Relaxed structures from a DFT study of these cases:
- N on O's site with added F near the interface of amorphous SiO2 on amorphous InGaZnO4 (model 2)
- N on O's site near the interface of amorphous SiO2 on amorphous InGaZnO4 (model 2)

They can include metastable forms and reference structures, such as a clean host or a free molecule. Learned potentials proposed many of the starting structures, and made any amorphous part.

A periodic cell (FGa20In20NO149Si35Zn20, charge +1, net moment 1 μB), relaxed in r2SCAN:
246
Lattice="11 0 0 0 11 0 0 0 26.7144" pbc="T T T"
O 4.749 3.205 0.01
In 10.988 9.041 0.038
In 8.439 5.872 0.145
O 3.497 9.062 0.111
Zn 9.033 1.183 0.243
O 7.005 1.518 0.203
Zn 10.743 3.535 0.602
O 7.227 4.027 0.599
O 6.687 6.959 0.751
O 6.774 9.527 0.908
Zn 5.894 0.226 0.963
O 9.744 10.551 0.986
Ga 2.538 10.52 1.077
Zn 2.669 7.567 1.22
O 9.708 7.794 1.258
Zn 2.364 2.545 1.725
O 3.956 6.248 1.713
O 4.229 0.043 1.77
O 9.573 2.438 1.818
O 1.447 9.174 1.806
O 1.044 4.079 2.006
O 9.104 5.347 2.133
O 1.634 0.841 2.152
In 8.472 9.24 2.239
Zn 10.582 0.719 2.431
Zn 10.704 6.599 2.371
In 7.905 3.458 2.592
In 5.724 6.661 2.604
O 1.483 6.841 2.948
O 3.49 3.301 3.038
In 2.821 5.241 3.178
O 6.62 2.01 3.359
Ga 4.582 10.244 3.422
O 7.476 7.646 3.452
O 8.941 10.813 3.526
Ga 1.665 8.591 3.626
O 6.767 5.08 3.671
O 3.567 8.733 3.714
In 0.043 3.583 3.751
O 6.376 10.186 3.766
Ga 8.505 6.004 3.862
Zn 4.838 2.381 4.016
Zn 1.947 0.83 4.238
O 0.172 1.622 4.243
Ga 7.381 0.673 4.414
O 9.162 4.098 4.425
O 3.896 0.6 4.473
O 4.442 6.232 4.463
O 10.062 6.785 4.463
O 0.956 9.998 4.616
Zn 10.098 0.07 5.112
O 1.525 4.653 5.056
Zn 6.912 8.678 5.103
Ga 5.762 5.133 5.349
Ga 3.732 7.682 5.488
O 8.663 1.363 5.627
O 4.613 3.619 5.61
O 1.821 7.75 5.566
Ga 2.779 3.614 6.038
O 5.06 8.968 5.973
In 0.264 6.32 6.119
O 8.337 9.561 6.086
O 6.217 0.958 6.216
O 2.354 1.806 6.18
O 6.693 6.749 6.157
In 9.042 3.273 6.406
In 4.368 0.008 6.459
O 7.06 4.248 6.463
Ga 1.121 9.46 6.453
O 10.976 10.936 6.897
O 4.002 6.664 7.129
Zn 7.912 0.414 7.248
O 9.569 5.343 7.175
O 2.732 9.848 7.235
Ga 0.867 1.489 7.281
Zn 6.173 2.67 7.256
O 10.9 3.041 7.38
Ga 7.764 5.829 7.363
Zn 5.603 7.747 7.506
O 10.923 8.306 7.478
Ga 9.132 8.868 7.544
O 2.81 4.069 7.817
O 8.085 2.286 8.133
O 1.083 6.105 8.244
Ga 2.958 5.861 8.373
O 8.282 7.482 8.444
O 4.475 0.588 8.519
Zn 3.384 2.393 8.646
Zn 0.04 4.481 8.681
O 8.486 10.195 8.736
O 1.691 1.337 8.908
O 5.487 3.033 9.027
O 7.121 5.408 9.104
O 5.465 8.751 9.062
In 3.557 9.701 9.139
Ga 0.681 7.796 9.28
O 2.628 7.734 9.635
Ga 8.651 2.693 9.807
Ga 5.666 4.626 9.906
Ga 8.728 6.226 9.889
Zn 9.995 10.66 9.918
O 3.912 5.448 10.009
O 0.603 9.574 10.021
O 9.461 4.433 10.147
In 7.198 9.013 10.13
O 10.079 1.586 10.16
In 5.193 1.298 10.429
Ga 0.887 2.031 10.364
O 10.372 7.094 10.403
O 3.518 2.532 10.609
O 1.098 3.896 10.648
O 3.574 10.622 11.028
O 7.439 2.186 11.14
Ga 3.552 7.101 11.216
Ga 2.921 4.139 11.296
O 7.882 7.191 11.259
O 6.198 10.599 11.266
O 8.856 9.837 11.424
O 5.897 4.744 11.726
Zn 10.595 4.413 11.838
O 5.238 7.715 11.813
In 1.623 10.148 11.757
O 1.101 1.142 11.914
In 7.773 0.464 12.347
O 2.64 5.83 12.28
In 9.585 8.054 12.299
O 2.745 8.447 12.402
In 4.626 9.587 12.56
Zn 6.758 3.358 12.707
In 6.639 6.396 12.826
F 10.759 6.245 12.883
O 3.225 3.415 12.985
Zn 1.492 7.214 13.318
O 0.261 8.966 13.336
O 6.13 1.714 13.393
N 10.137 3.479 13.527
In 1.901 1.931 13.666
O 7.806 4.692 13.756
O 8.254 7.465 13.926
O 2.042 10.8 13.928
O 10.835 2.507 14.083
O 5.259 10.441 14.249
O 8.332 10.961 14.171
In 3.283 5.011 14.273
O 5.098 6.243 14.372
Si 0.857 9.919 14.586
Si 5.453 0.964 14.674
Si 8.955 4.058 14.724
O 3.977 1.632 15.035
O 2.07 6.531 15.121
O 10.767 10.915 15.184
O 2.112 3.39 15.311
Si 8.07 7.852 15.509
Si 9.197 10.632 15.454
O 8.268 2.872 15.578
Si 5.151 7.305 15.633
O 6.485 8.179 15.627
O 3.896 8.317 15.569
O 9.831 4.954 15.772
O 1.342 8.944 15.762
O 9.046 9.07 15.858
O 6.28 1.225 16.046
Si 3.336 2.7 16.089
Si 2.436 7.817 16.081
O 4.414 3.937 16.262
Si 7.709 1.74 16.604
O 8.756 0.527 16.714
O 8.315 6.73 16.651
O 4.956 6.413 16.96
Si 9.422 5.673 17.189
O 2.849 1.955 17.392
Si 4.884 4.907 17.503
O 2.483 7.58 17.658
O 6.323 4.522 18.012
O 7.565 2.281 18.115
O 10.564 6.415 18.073
O 8.853 4.578 18.223
O 0.608 0.812 18.342
Si 1.888 1.792 18.668
Si 7.555 3.771 18.718
O 3.789 4.736 18.657
O 1.33 3.209 19.193
Si 2.582 7.931 19.237
O 9.835 9.783 19.264
O 3.032 9.449 19.539
Si 10.795 0.078 19.552
O 2.88 1.102 19.743
Si 10.847 6.622 19.683
O 1.139 7.572 19.846
O 3.666 6.993 19.96
Si 3.817 5.406 20.149
O 9.869 1.163 20.343
O 7.411 3.783 20.313
O 0.09 5.178 20.402
O 9.666 7.45 20.439
Si 2.565 10.693 20.474
Si 1.204 4.009 20.6
Si 9.26 9.011 20.616
O 0.964 10.597 20.582
O 5.24 5.191 20.814
O 2.612 4.727 20.968
O 7.671 9.072 20.98
Si 6.467 4.404 21.479
O 0.93 2.897 21.747
Si 9.36 0.619 21.795
O 9.812 10.012 21.83
O 7.74 0.567 21.895
O 3.211 10.759 21.928
Si 7.201 10.046 22.223
O 5.829 3.18 22.31
O 5.607 9.92 22.299
O 7.267 5.458 22.368
O 10.017 1.542 22.939
Si 4.372 10.656 23.026
Si 0.441 2.293 23.163
O 9.596 5.025 23.423
O 8.762 7.434 23.377
O 4.914 1.07 23.59
Si 8.233 5.906 23.578
Si 5.305 2.624 23.708
O 7.81 9.771 23.709
O 1.368 1.248 24.016
O 3.941 3.371 24.232
O 0.456 3.504 24.217
O 0.934 6.021 24.286
O 3.772 9.84 24.273
Si 8.838 8.704 24.381
Si 10.764 4.917 24.507
O 6.466 2.904 24.816
O 3.238 7.299 24.827
O 10.288 9.194 24.823
O 7.573 5.683 25.005
Si 3.973 8.656 25.34
Si 2.043 6.369 25.409
O 5.57 8.393 25.433
Si 1.192 1.281 25.644
Si 3.45 3.532 25.759
O 8.14 8.248 25.802
O 2.712 4.952 25.963
O 10.237 4.933 26.064
O 10.779 1.853 26.196
O 1.51 10.817 26.249
O 2.377 2.353 26.272
Si 6.37 2.979 26.434
Si 6.71 8.298 26.544
O 1.292 7.167 26.599

A periodic cell (FGa20In20NO149Si35Zn20), relaxed in r2SCAN:
246
Lattice="11 0 0 0 11 0 0 0 26.7144" pbc="T T T"
O 4.787 3.18 0.007
In 8.428 5.777 0.058
In 0.042 9.063 0.054
O 3.566 9.074 0.148
Zn 9.067 1.188 0.237
O 7.03 1.46 0.201
O 7.274 3.968 0.548
Zn 10.783 3.537 0.615
O 6.738 6.907 0.728
O 6.877 9.489 0.894
Zn 5.949 0.157 0.992
O 9.803 10.58 0.982
Ga 2.592 10.544 1.106
Zn 2.712 7.593 1.252
O 9.801 7.857 1.305
Zn 2.401 2.587 1.749
O 4.02 6.281 1.711
O 4.28 0.058 1.798
O 9.591 2.44 1.78
O 1.5 9.204 1.827
O 1.071 4.113 2.013
O 9.13 5.372 2.071
O 1.684 0.877 2.157
Zn 10.778 6.592 2.334
In 8.561 9.272 2.267
Zn 10.626 0.77 2.44
In 7.963 3.483 2.589
In 5.787 6.705 2.602
O 3.556 3.353 3.023
O 1.551 6.87 2.956
In 2.909 5.293 3.212
O 6.667 2.058 3.37
O 7.535 7.688 3.45
Ga 4.632 10.294 3.474
O 9.009 10.868 3.529
O 6.825 5.121 3.653
Ga 1.696 8.628 3.652
O 3.604 8.789 3.73
O 6.44 10.234 3.745
In 0.144 3.661 3.812
Ga 8.569 6.039 3.822
Zn 4.888 2.438 4.037
O 0.231 1.685 4.239
Zn 1.999 0.883 4.259
Ga 7.436 0.72 4.417
O 9.221 4.13 4.389
O 4.511 6.306 4.446
O 10.14 6.791 4.422
O 3.946 0.661 4.498
O 0.996 10.061 4.629
Zn 10.159 0.137 5.139
O 1.613 4.715 5.086
Zn 6.96 8.728 5.117
Ga 5.82 5.207 5.343
Ga 3.797 7.771 5.481
O 8.714 1.411 5.624
O 4.663 3.699 5.613
O 1.867 7.827 5.565
O 5.116 9.069 5.98
Ga 2.853 3.688 6.116
In 0.317 6.397 6.133
O 6.729 6.819 6.146
O 8.405 9.624 6.069
O 6.258 1.029 6.219
O 2.429 1.878 6.192
In 9.099 3.327 6.393
O 7.12 4.308 6.425
In 4.403 0.127 6.523
Ga 1.18 9.543 6.476
O 0.065 0.036 6.925
O 9.623 5.397 7.118
O 4.051 6.754 7.078
Zn 7.944 0.471 7.259
Ga 0.97 1.577 7.321
Zn 6.204 2.76 7.264
Ga 7.813 5.884 7.339
O 2.786 9.944 7.265
O 10.962 3.11 7.378
Zn 5.647 7.818 7.53
O 10.969 8.387 7.471
Ga 9.163 8.916 7.544
O 2.882 4.167 7.881
O 8.094 2.351 8.078
O 1.139 6.176 8.237
Ga 3.042 5.987 8.382
O 8.325 7.512 8.393
O 4.546 0.675 8.611
Zn 0.075 4.564 8.688
O 8.517 10.232 8.738
Zn 3.484 2.575 8.874
O 1.804 1.513 8.961
O 5.495 3.108 9.03
O 7.176 5.431 9.062
O 5.535 8.829 9.089
In 3.63 9.788 9.175
Ga 0.741 7.874 9.282
O 2.675 7.819 9.599
Ga 8.626 2.756 9.758
Ga 5.709 4.698 9.937
O 4.164 5.737 9.877
Ga 8.739 6.284 9.859
Zn 10.049 10.658 9.921
O 10.036 1.6 10.044
O 0.705 9.656 10.025
O 9.462 4.478 10.067
In 7.243 9.119 10.211
Ga 0.777 2.059 10.339
O 10.394 7.174 10.357
In 5.343 1.375 10.543
O 0.979 3.909 10.678
O 3.747 2.787 10.881
O 7.429 2.169 11.052
Ga 3.699 7.124 11.148
O 3.687 10.705 11.069
O 7.912 7.239 11.241
O 8.979 9.902 11.447
O 6.347 10.664 11.399
Ga 2.636 4.005 11.598
O 6.123 4.746 11.724
In 1.747 10.21 11.779
O 1.128 1.177 11.855
Zn 10.403 4.365 11.88
O 5.337 7.774 11.857
O 2.841 5.796 12.222
In 9.606 8.059 12.276
O 2.811 8.442 12.339
In 8.052 0.611 12.463
In 4.759 9.643 12.574
Zn 7.102 3.405 12.717
F 10.813 6.162 12.783
In 6.656 6.405 12.869
N 9.372 3.372 13.223
Zn 1.537 7.189 13.179
O 9.812 1.957 13.298
O 2.168 3.574 13.331
O 6.254 1.78 13.419
O 0.265 8.806 13.364
In 0.933 1.828 13.817
O 8.291 7.447 13.898
O 1.855 10.803 13.904
O 7.512 4.837 14.171
O 8.076 10.559 14.19
In 3.226 5.06 14.288
O 5.017 10.583 14.291
O 4.992 6.239 14.353
Si 5.417 1.084 14.643
Si 0.763 9.832 14.569
Si 8.771 3.995 14.757
O 4.026 1.923 14.943
O 10.588 10.828 15.038
O 1.979 6.576 15.053
Si 9.046 10.456 15.437
Si 8.047 7.759 15.482
O 1.487 2.515 15.648
O 8.258 2.747 15.646
Si 5.099 7.249 15.644
O 6.453 8.095 15.578
O 3.861 8.287 15.633
O 9.8 4.803 15.767
O 1.301 8.989 15.822
O 9.052 8.92 15.949
O 6.21 1.175 16.062
Si 3.02 2.501 16.054
Si 2.367 7.814 16.06
O 3.662 4.096 16.236
Si 7.648 1.616 16.627
O 8.241 6.613 16.596
O 8.666 0.375 16.694
O 4.917 6.31 16.952
Si 9.318 5.548 17.146
Si 4.649 4.79 17.402
O 3.093 1.865 17.523
O 6.056 4.053 17.532
O 2.387 7.466 17.62
O 10.455 6.257 18.066
O 7.563 2.119 18.162
O 8.568 4.546 18.155
O 0.7 0.761 18.383
Si 7.286 3.657 18.529
Si 2.002 1.729 18.706
O 3.89 4.688 18.801
O 1.423 3.163 19.188
Si 2.487 7.88 19.18
O 9.875 9.746 19.271
O 2.908 9.415 19.438
Si 10.832 0.045 19.567
Si 10.769 6.519 19.655
O 1.063 7.473 19.802
O 2.911 1.047 19.862
O 3.608 7.016 19.929
O 6.973 3.851 20.081
Si 3.78 5.453 20.232
O 9.888 1.12 20.353
O 0.02 5.073 20.372
O 9.62 7.393 20.415
Si 2.551 10.604 20.491
Si 1.195 3.964 20.582
Si 9.271 8.968 20.608
O 0.955 10.563 20.648
O 2.535 4.777 20.992
O 7.683 9.054 20.979
O 5.105 5.366 21.105
Si 6.379 4.455 21.45
O 0.952 2.838 21.726
Si 9.399 0.572 21.811
O 9.82 9.955 21.839
O 7.779 0.534 21.94
O 3.224 10.52 21.928
O 7.429 5.382 22.216
Si 7.246 10.007 22.25
O 5.85 3.203 22.312
O 5.656 9.877 22.346
O 10.068 1.493 22.953
Si 4.39 10.6 23.022
Si 0.49 2.256 23.159
O 8.823 7.387 23.338
O 9.698 5.001 23.379
O 4.853 1.078 23.468
Si 8.31 5.845 23.489
Si 5.302 2.604 23.679
O 7.859 9.707 23.731
O 1.421 1.22 24.02
O 3.965 3.372 24.235
O 0.537 3.486 24.194
O 1.006 6.01 24.303
O 3.838 9.858 24.334
Si 8.903 8.636 24.371
Si 10.84 4.897 24.49
O 6.468 2.797 24.799
O 10.342 9.14 24.825
O 7.599 5.587 24.888
O 3.294 7.306 24.862
Si 2.1 6.37 25.439
O 5.634 8.383 25.45
Si 4.038 8.656 25.381
Si 1.238 1.276 25.649
Si 3.488 3.525 25.767
O 8.208 8.128 25.782
O 10.276 4.909 26.032
O 2.769 4.952 25.987
O 10.822 1.857 26.179
O 2.412 2.355 26.274
O 1.562 10.817 26.266
Si 6.396 2.909 26.417
Si 6.79 8.257 26.543
O 1.342 7.167 26.623

A periodic cell (FGa20In20NO149Si35Zn20, charge +1, net moment 1 μB), relaxed in r2SCAN:
246
Lattice="11 0 0 0 11 0 0 0 26.7144" pbc="T T T"
In 10.964 9.032 0.016
In 8.439 5.837 0.114
Zn 9.021 1.173 0.232
O 6.996 1.513 0.169
O 3.508 9.02 0.157
Zn 10.745 3.521 0.587
O 7.229 4.021 0.614
O 6.735 6.942 0.765
Zn 5.876 0.209 0.911
O 6.764 9.512 0.888
O 9.721 10.54 0.979
Ga 2.53 10.492 1.075
Zn 2.646 7.532 1.218
O 9.706 7.789 1.249
Zn 2.38 2.52 1.685
O 3.952 6.217 1.674
O 4.22 0.05 1.752
O 9.576 2.422 1.821
O 1.414 9.158 1.794
O 1.057 4.061 1.981
O 1.616 0.829 2.133
O 9.119 5.33 2.117
In 8.46 9.221 2.235
Zn 10.709 6.577 2.333
Zn 10.567 0.694 2.423
In 7.905 3.439 2.598
In 5.721 6.637 2.574
O 1.482 6.815 2.945
O 3.506 3.281 2.991
In 2.829 5.211 3.151
O 6.613 1.992 3.355
Ga 4.565 10.253 3.409
O 7.467 7.638 3.456
O 8.938 10.78 3.542
O 6.768 5.067 3.648
Ga 1.625 8.582 3.606
In 0.035 3.568 3.709
O 3.532 8.746 3.685
Ga 8.501 5.993 3.832
O 6.355 10.165 3.752
Zn 4.832 2.377 4.002
Zn 1.926 0.812 4.2
O 0.18 1.623 4.257
O 3.851 0.609 4.449
Ga 7.359 0.644 4.403
O 9.164 4.058 4.409
O 4.451 6.237 4.395
O 10.055 6.771 4.441
O 0.921 10.001 4.594
Zn 10.104 0.095 5.126
O 1.533 4.602 5.055
Zn 6.873 8.67 5.106
Ga 5.744 5.135 5.324
Ga 3.717 7.698 5.411
O 1.788 7.767 5.538
O 8.624 1.3 5.638
O 4.588 3.622 5.6
In 0.281 6.264 6.048
O 5.011 8.988 5.97
Ga 2.771 3.585 6.095
O 6.681 6.735 6.147
O 6.158 0.933 6.186
O 8.262 9.528 6.173
O 2.398 1.767 6.316
In 9.045 3.188 6.392
O 7.071 4.212 6.383
Ga 1.096 9.465 6.424
In 4.274 0.065 6.463
O 10.977 10.94 6.916
O 3.972 6.624 6.976
O 9.595 5.235 7.09
Zn 6.131 2.668 7.176
Zn 7.817 0.326 7.26
Ga 7.795 5.775 7.283
O 2.669 9.896 7.261
Ga 0.9 1.436 7.409
O 10.868 2.946 7.46
Zn 5.539 7.704 7.471
O 10.89 8.344 7.485
Ga 9.056 8.809 7.621
O 2.767 4.082 7.865
O 8.004 2.197 8.109
O 1.061 6.09 8.144
Ga 2.955 5.912 8.293
O 8.421 7.281 8.429
O 4.441 0.592 8.549
Zn 10.959 4.492 8.617
Zn 3.305 2.466 8.817
O 8.318 10.056 8.836
O 5.38 3.029 8.913
O 7.062 5.291 8.984
O 1.654 1.35 9.109
Ga 0.734 7.843 9.133
O 5.406 8.649 9.065
In 3.583 9.72 9.141
O 2.578 7.791 9.474
O 4.149 5.761 9.738
Ga 8.53 2.605 9.794
Ga 5.577 4.59 9.843
Ga 8.537 6.01 9.87
O 9.361 4.302 10.139
Zn 9.734 10.577 10.072
O 9.933 1.476 10.177
O 10.57 6.64 10.211
In 6.974 8.952 10.342
O 0.242 9.329 10.268
In 5.256 1.353 10.373
Ga 0.666 1.981 10.501
O 3.714 2.725 10.784
O 0.993 3.789 10.836
O 3.451 10.644 11.016
O 7.282 2.117 11.103
Ga 3.815 7.068 11.066
O 8.024 7.15 11.224
O 6.013 10.636 11.306
N 10.748 6.473 11.545
Ga 2.723 3.934 11.649
O 6.003 4.787 11.623
O 8.585 9.831 11.598
In 1.562 10.139 11.706
O 5.4 7.888 11.822
Zn 10.479 4.518 11.966
O 0.872 1.086 12.096
O 2.792 8.303 12.123
O 2.996 5.715 12.156
In 9.531 8.222 12.444
In 7.47 0.429 12.566
Zn 6.856 3.412 12.638
Zn 1.395 7.097 12.576
In 4.399 9.676 12.722
In 6.674 6.385 12.804
O 0.339 8.916 13.287
O 2.564 3.412 13.395
O 6.139 1.921 13.549
O 8.051 4.706 13.539
O 10.295 3.471 13.621
O 9.008 0.69 13.831
F 0.887 5.776 13.833
O 2.425 10.383 13.764
In 0.95 2.096 13.883
O 8.29 7.402 13.901
O 5.682 10.529 14.104
O 5.139 6.216 14.287
In 2.996 5.18 14.37
Si 1.159 9.724 14.507
Si 9.125 4.089 14.621
Si 5.583 1.013 14.786
O 0.173 10.946 14.984
Si 9.527 10.942 15.136
O 4.093 1.432 15.238
O 8.956 9.438 15.238
Si 8.155 8.053 15.398
O 8.313 2.978 15.459
Si 5.25 7.189 15.6
O 6.563 8.122 15.624
O 4.017 8.246 15.56
O 1.639 2.5 15.71
O 1.433 8.728 15.72
O 9.773 5.066 15.758
O 2.425 6.243 15.98
O 6.574 1.134 16.07
Si 3.17 2.411 16.136
O 3.941 3.917 16.12
Si 2.622 7.788 16.307
O 9.163 0.718 16.493
Si 7.974 1.815 16.528
O 8.777 7.251 16.624
O 5.21 6.191 16.873
Si 9.381 5.844 17.145
Si 4.663 4.752 17.375
O 3.143 1.935 17.662
O 5.911 3.895 17.9
O 2.791 8.097 17.859
O 7.956 2.383 18.029
O 8.271 5.016 17.968
O 10.564 6.219 18.181
O 0.76 0.765 18.445
Si 7.389 3.8 18.559
O 3.634 4.93 18.588
Si 2.009 1.791 18.793
O 1.349 3.203 19.226
O 9.934 9.781 19.312
Si 2.663 8.057 19.456
Si 10.867 0.093 19.632
Si 10.886 6.593 19.741
O 1.165 7.573 19.81
O 2.905 1.18 19.991
O 3.096 9.501 20.002
Si 3.807 5.43 20.13
O 3.676 7.026 20.146
O 7.395 3.815 20.17
O 9.867 1.162 20.351
O 0.148 5.184 20.517
O 9.705 7.452 20.471
Si 1.248 3.993 20.64
Si 9.286 9.011 20.635
O 5.263 5.141 20.69
O 0.958 10.687 20.778
Si 2.561 10.809 20.764
O 2.673 4.681 20.993
O 7.679 9.081 20.95
Si 6.492 4.396 21.389
Si 9.344 0.625 21.8
O 0.95 2.874 21.773
O 7.723 0.57 21.889
O 9.784 10.014 21.868
Si 7.182 10.045 22.195
O 3.173 10.966 22.221
O 5.887 3.183 22.275
O 7.287 5.448 22.296
O 5.578 9.953 22.275
O 9.988 1.555 22.949
Si 4.449 10.717 23.144
Si 0.426 2.28 23.173
O 8.768 7.424 23.349
O 9.585 5.004 23.408
Si 8.226 5.896 23.535
O 5.112 1.079 23.703
Si 5.392 2.662 23.7
O 7.765 9.741 23.689
O 1.335 1.224 24.025
O 3.983 3.353 24.195
O 0.451 3.492 24.229
O 0.915 6.018 24.267
Si 8.825 8.697 24.351
O 3.892 9.896 24.405
Si 10.753 4.906 24.491
O 6.53 3.009 24.811
O 3.194 7.336 24.803
O 10.27 9.204 24.799
O 7.564 5.692 24.967
Si 2.03 6.365 25.383
Si 3.989 8.631 25.381
O 5.563 8.275 25.458
Si 1.192 1.262 25.645
Si 3.463 3.521 25.714
O 8.146 8.239 25.784
O 2.726 4.946 25.904
O 10.231 4.919 26.052
O 10.784 1.834 26.213
O 2.388 2.344 26.244
O 1.514 10.795 26.245
Si 6.38 2.99 26.422
Si 6.727 8.268 26.541
O 1.276 7.139 26.59
O 4.755 3.2 26.693

A periodic cell (FGa20In20NO149Si35Zn20), relaxed in r2SCAN:
246
Lattice="11 0 0 0 11 0 0 0 26.7144" pbc="T T T"
O 4.78 3.186 0.006
In 8.412 5.773 0.055
In 0.03 9.073 0.063
Zn 9.056 1.199 0.242
O 7.019 1.463 0.2
O 3.56 9.083 0.151
O 7.265 3.969 0.549
Zn 10.774 3.544 0.617
O 6.731 6.908 0.731
O 6.872 9.491 0.895
Zn 5.94 0.157 0.988
O 9.791 10.593 0.992
Ga 2.583 10.556 1.107
Zn 2.701 7.606 1.254
O 9.791 7.877 1.322
Zn 2.388 2.6 1.749
O 4.01 6.295 1.713
O 4.271 0.069 1.796
O 9.579 2.453 1.783
O 1.489 9.216 1.826
O 1.059 4.126 2.014
O 9.115 5.383 2.076
O 1.675 0.889 2.157
Zn 10.763 6.599 2.337
In 8.548 9.287 2.28
Zn 10.615 0.783 2.443
In 7.953 3.494 2.597
In 5.777 6.715 2.605
O 3.543 3.369 3.022
O 1.536 6.884 2.955
In 2.895 5.308 3.211
O 6.657 2.072 3.377
O 7.521 7.698 3.46
Ga 4.62 10.305 3.472
O 8.991 10.886 3.54
O 6.813 5.134 3.661
Ga 1.674 8.641 3.652
O 3.583 8.804 3.731
O 6.428 10.245 3.743
In 0.129 3.676 3.813
Ga 8.556 6.049 3.83
Zn 4.876 2.454 4.031
O 0.219 1.7 4.236
Zn 1.986 0.894 4.258
Ga 7.419 0.734 4.432
O 9.21 4.145 4.402
O 4.5 6.323 4.447
O 10.125 6.801 4.436
O 3.935 0.675 4.493
O 0.978 10.075 4.626
Zn 10.145 0.159 5.141
O 1.598 4.731 5.08
Zn 6.947 8.74 5.122
Ga 5.808 5.226 5.35
Ga 3.774 7.786 5.475
O 8.704 1.434 5.637
O 4.652 3.714 5.611
O 1.842 7.84 5.565
O 5.099 9.081 5.974
Ga 2.838 3.701 6.103
In 0.293 6.411 6.15
O 8.39 9.628 6.078
O 6.252 1.031 6.21
O 2.415 1.892 6.186
O 6.713 6.833 6.173
In 9.091 3.349 6.414
O 7.11 4.329 6.43
In 4.39 0.132 6.512
Ga 1.158 9.556 6.473
O 0.05 0.053 6.921
O 4.027 6.771 7.069
Zn 6.195 2.767 7.234
O 9.602 5.415 7.161
Zn 7.944 0.494 7.27
Ga 0.958 1.591 7.319
O 2.768 9.954 7.255
O 10.958 3.131 7.387
Ga 7.789 5.894 7.373
Zn 5.615 7.84 7.529
O 10.949 8.409 7.488
Ga 9.139 8.926 7.559
O 2.837 4.189 7.864
O 8.079 2.374 8.097
O 1.117 6.204 8.241
Ga 3.013 6.007 8.367
O 8.302 7.527 8.435
O 4.532 0.673 8.589
Zn 0.116 4.562 8.718
O 8.499 10.253 8.741
Zn 3.461 2.599 8.845
O 1.795 1.518 8.956
O 5.457 3.132 8.969
O 7.19 5.404 9.106
O 5.503 8.829 9.1
In 3.596 9.805 9.174
Ga 0.725 7.911 9.298
O 2.655 7.848 9.596
Ga 8.597 2.773 9.787
Ga 5.665 4.696 9.914
O 4.13 5.754 9.857
Ga 8.763 6.274 9.883
Zn 10.018 10.685 9.948
O 10.028 1.628 10.032
O 0.686 9.694 10.049
O 9.468 4.471 10.161
In 7.232 9.101 10.199
Ga 0.772 2.091 10.331
O 10.396 7.191 10.378
In 5.311 1.361 10.498
O 1.037 3.944 10.641
O 3.77 2.805 10.836
O 7.347 2.229 11.056
Ga 3.687 7.152 11.136
O 3.672 10.737 11.063
O 7.914 7.223 11.254
O 8.936 9.883 11.436
O 6.319 10.659 11.371
Ga 2.695 4.042 11.576
O 5.936 4.767 11.742
In 1.727 10.283 11.797
O 1.144 1.269 11.87
Zn 10.469 4.329 11.909
O 5.327 7.77 11.862
O 2.831 5.842 12.218
In 9.594 8.071 12.302
O 2.796 8.489 12.329
In 7.964 0.59 12.472
In 4.736 9.645 12.563
Zn 6.768 3.338 12.7
F 10.812 6.152 12.8
In 6.684 6.375 12.824
O 9.612 1.772 13.18
Zn 1.532 7.217 13.174
O 2.401 3.553 13.325
O 6.133 1.693 13.406
O 0.255 8.831 13.379
N 10.108 3.166 13.474
In 0.956 1.974 13.819
O 7.816 4.548 13.83
O 8.276 7.348 13.912
O 1.813 10.877 13.9
O 8.098 10.449 14.162
In 3.309 5.101 14.275
O 5.014 10.497 14.33
O 5.138 6.191 14.396
Si 0.762 9.873 14.577
Si 5.356 1.013 14.676
Si 9.003 3.825 14.695
O 3.974 1.827 14.991
O 2.015 6.577 15.034
O 10.584 10.818 15.116
Si 9.046 10.385 15.431
Si 8.072 7.702 15.493
O 8.341 2.661 15.609
O 6.503 8.109 15.644
O 3.914 8.247 15.597
O 1.499 2.601 15.681
O 9.858 4.76 15.749
Si 5.167 7.238 15.672
O 1.373 9.012 15.788
O 9.114 8.837 15.929
O 6.209 1.186 16.047
Si 2.411 7.818 16.034
Si 3.025 2.518 16.081
O 3.741 4.084 16.217
Si 7.667 1.569 16.603
O 8.237 6.515 16.567
O 8.598 0.268 16.693
O 4.954 6.306 16.979
Si 9.35 5.488 17.125
Si 4.689 4.779 17.408
O 3.098 1.89 17.554
O 6.1 4.054 17.555
O 2.426 7.482 17.597
O 10.458 6.243 18.047
O 7.587 2.085 18.134
O 8.631 4.477 18.145
O 0.7 0.768 18.387
Si 7.331 3.618 18.53
Si 1.997 1.739 18.722
O 3.889 4.672 18.784
O 1.411 3.168 19.202
Si 2.503 7.884 19.16
O 9.863 9.756 19.267
O 2.928 9.416 19.435
Si 10.832 0.044 19.566
Si 10.775 6.527 19.633
O 1.067 7.486 19.76
O 2.899 1.05 19.881
O 3.609 7.006 19.916
O 7.03 3.809 20.087
Si 3.793 5.443 20.213
O 9.899 1.123 20.36
O 0.037 5.095 20.375
O 9.626 7.399 20.396
Si 2.552 10.596 20.491
Si 1.2 3.977 20.592
Si 9.27 8.971 20.603
O 0.955 10.538 20.635
O 2.556 4.772 20.992
O 5.141 5.355 21.049
O 7.683 9.051 20.981
Si 6.401 4.441 21.433
O 0.948 2.859 21.74
Si 9.402 0.572 21.813
O 9.821 9.954 21.838
O 7.782 0.533 21.94
O 3.218 10.507 21.931
O 7.436 5.378 22.207
O 5.843 3.21 22.308
O 5.656 9.884 22.346
Si 7.246 10.007 22.25
O 10.067 1.495 22.957
Si 4.386 10.603 23.02
Si 0.485 2.266 23.167
O 8.823 7.386 23.339
O 9.696 5 23.381
O 4.841 1.087 23.456
Si 8.307 5.844 23.485
Si 5.294 2.611 23.674
O 7.856 9.706 23.732
O 1.416 1.228 24.024
O 3.958 3.38 24.233
O 0.53 3.49 24.209
O 0.999 6.017 24.307
O 3.842 9.868 24.339
Si 8.899 8.634 24.374
Si 10.835 4.903 24.495
O 6.459 2.798 24.796
O 10.335 9.143 24.832
O 7.59 5.585 24.881
O 3.285 7.316 24.864
Si 2.093 6.379 25.442
Si 4.033 8.664 25.385
O 5.628 8.383 25.455
Si 1.23 1.285 25.653
Si 3.481 3.533 25.766
O 8.203 8.123 25.784
O 10.266 4.919 26.037
O 2.764 4.961 25.988
O 10.814 1.863 26.185
O 2.404 2.365 26.277
O 1.554 10.825 26.268
Si 6.386 2.911 26.415
Si 6.785 8.258 26.547
O 1.333 7.175 26.625
